Relaxed point defects in BaZnOS (Cmcm)

Each is one defect in a periodic cell, named by the atoms that it adds and removes. Nearby atoms may have rearranged, and its site needn't be the most stable one. Unless it was free, the lattice is the bulk crystal's, which may come from another functional.

One O vacancy (Ba12O11S12Zn12, charge +2), relaxed in r2SCAN+rVV10:
47
Lattice="-5.9078 -6.4064 6.0897 -5.9078 6.4064 6.0897 -5.9078 -6.4064 -6.0897" pbc="T T T"
Zn -5.909 -4.864 -4.115
S -5.908 -2.555 -1.59
Zn -9.894 -7.694 -1.516
Ba -7.953 -5.051 -1.467
S -9.838 -2.395 -1.449
O -9.875 -6.406 -0.002
O -5.909 -6.407 -0.002
S -9.839 -10.418 1.446
Ba -11.818 -7.763 1.499
Ba -7.953 -7.761 1.459
Zn -9.896 -5.118 1.512
Zn -5.909 -5.137 1.507
S -7.889 -3.95 1.502
S -11.818 -3.868 1.516
S -3.928 -3.95 1.506
Ba -5.907 -1.421 1.502
Zn -7.811 1.242 1.536
Zn -4.01 1.243 1.535
Ba -9.753 -1.392 1.615
Ba -2.064 -1.39 1.61
O -13.762 -6.392 3.029
O -9.872 -6.391 3.03
O -11.818 -0.072 2.96
O -5.907 -6.335 3.126
O -7.853 -0.017 3.054
O -3.963 -0.015 3.055
Ba -15.663 -5.016 4.468
Ba -7.971 -5.016 4.468
Zn -13.715 -7.649 4.55
Zn -9.914 -7.65 4.55
Ba -11.817 -4.986 4.58
S -13.797 -2.456 4.576
S -9.836 -2.456 4.578
S -5.907 -2.539 4.569
Zn -11.816 -1.269 4.578
Zn -7.829 -1.288 4.573
Ba -9.772 1.353 4.622
Ba -5.908 1.355 4.584
S -7.887 4.01 4.636
O -13.725 -6.406 6.087
O -9.908 -6.406 6.087
O -7.849 0 6.086
S -7.888 -4.011 7.529
Ba -9.77 -1.355 7.545
Zn -7.832 1.288 7.6
S -11.817 -3.851 7.674
Zn -11.817 -1.541 10.203

One O vacancy (Ba12O11S12Zn12), loosely relaxed in r2SCAN+rVV10:
47
Lattice="-5.9078 -6.4064 6.0897 -5.9078 6.4064 6.0897 -5.9078 -6.4064 -6.0897" pbc="T T T"
Zn -5.908 -5.458 -4.929
Ba -7.869 -5.021 -1.578
Zn -9.873 -7.655 -1.52
S -5.906 -2.488 -1.536
S -9.899 -2.383 -1.471
O -9.87 -6.407 -0.005
O -5.91 -6.406 -0.002
O -7.817 -0.001 -0.002
S -9.902 -10.428 1.474
Ba -11.816 -7.839 1.52
Zn -9.879 -5.156 1.508
S -7.882 -3.963 1.474
S -3.935 -3.961 1.479
S -11.818 -3.911 1.549
Ba -5.904 -1.36 1.5
Zn -7.887 1.281 1.503
Zn -3.934 1.284 1.501
Ba -7.87 -7.787 1.575
Zn -5.909 -5.158 1.551
Ba -9.751 -1.431 1.596
Ba -2.073 -1.431 1.589
O -11.822 -0.061 2.948
O -13.772 -6.422 3.039
O -9.861 -6.42 3.036
O -7.863 0.013 3.044
O -3.954 0.017 3.044
O -5.903 -6.346 3.137
Ba -15.655 -4.977 4.491
Ba -7.978 -4.98 4.487
S -5.907 -2.493 4.533
Zn -11.816 -1.247 4.537
Ba -9.857 1.38 4.513
Zn -13.789 -7.689 4.582
Zn -9.839 -7.685 4.58
Ba -11.814 -5.052 4.576
S -13.789 -2.445 4.605
S -9.844 -2.445 4.607
Zn -7.848 -1.25 4.573
Ba -5.911 1.435 4.567
S -7.826 4.021 4.611
O -9.907 -6.405 6.087
O -7.854 -0.001 6.087
S -7.823 -4.023 7.558
S -11.819 -3.921 7.617
Zn -7.851 1.25 7.601
Ba -9.854 -1.383 7.659
Zn -11.818 -0.953 11.015

One O vacancy (Ba12O11S12Zn12, charge +1, atomic moments summing to 0.4 μB), relaxed in r2SCAN+rVV10:
47
Lattice="-5.9078 -6.4064 6.0897 -5.9078 6.4064 6.0897 -5.9078 -6.4064 -6.0897" pbc="T T T"
Zn -5.909 -5.104 -4.471
Zn -9.871 -7.678 -1.517
Ba -7.901 -5.043 -1.514
S -5.908 -2.499 -1.548
S -9.849 -2.429 -1.488
O -9.858 -6.405 -0.003
O -5.909 -6.407 -0.002
S -9.849 -10.387 1.485
Ba -11.816 -7.779 1.512
Ba -7.901 -7.769 1.505
Zn -9.874 -5.131 1.509
Zn -5.909 -5.133 1.512
S -11.817 -3.902 1.519
S -7.882 -3.944 1.502
S -3.935 -3.943 1.503
Ba -5.908 -1.387 1.51
Zn -7.851 1.251 1.527
Zn -3.969 1.254 1.524
Ba -9.779 -1.406 1.581
Ba -2.039 -1.402 1.578
O -13.779 -6.399 3.033
O -9.854 -6.397 3.032
O -11.818 -0.055 2.989
O -3.946 -0.007 3.049
O -5.906 -6.352 3.096
O -7.872 -0.01 3.051
Ba -15.687 -5.005 4.505
Ba -7.945 -5.003 4.502
Zn -13.757 -7.659 4.558
Zn -9.874 -7.657 4.556
Ba -11.817 -5.02 4.573
S -13.791 -2.463 4.58
S -9.843 -2.463 4.582
S -5.908 -2.504 4.563
Zn -11.816 -1.272 4.573
Zn -7.852 -1.274 4.576
Ba -9.825 1.362 4.578
Ba -5.909 1.372 4.57
S -7.876 3.979 4.598
O -13.758 -6.407 6.087
O -9.875 -6.406 6.086
O -7.868 0 6.088
S -7.875 -3.979 7.571
S -11.817 -3.906 7.63
Ba -9.824 -1.364 7.597
Zn -7.854 1.274 7.6
Zn -11.816 -1.306 10.554
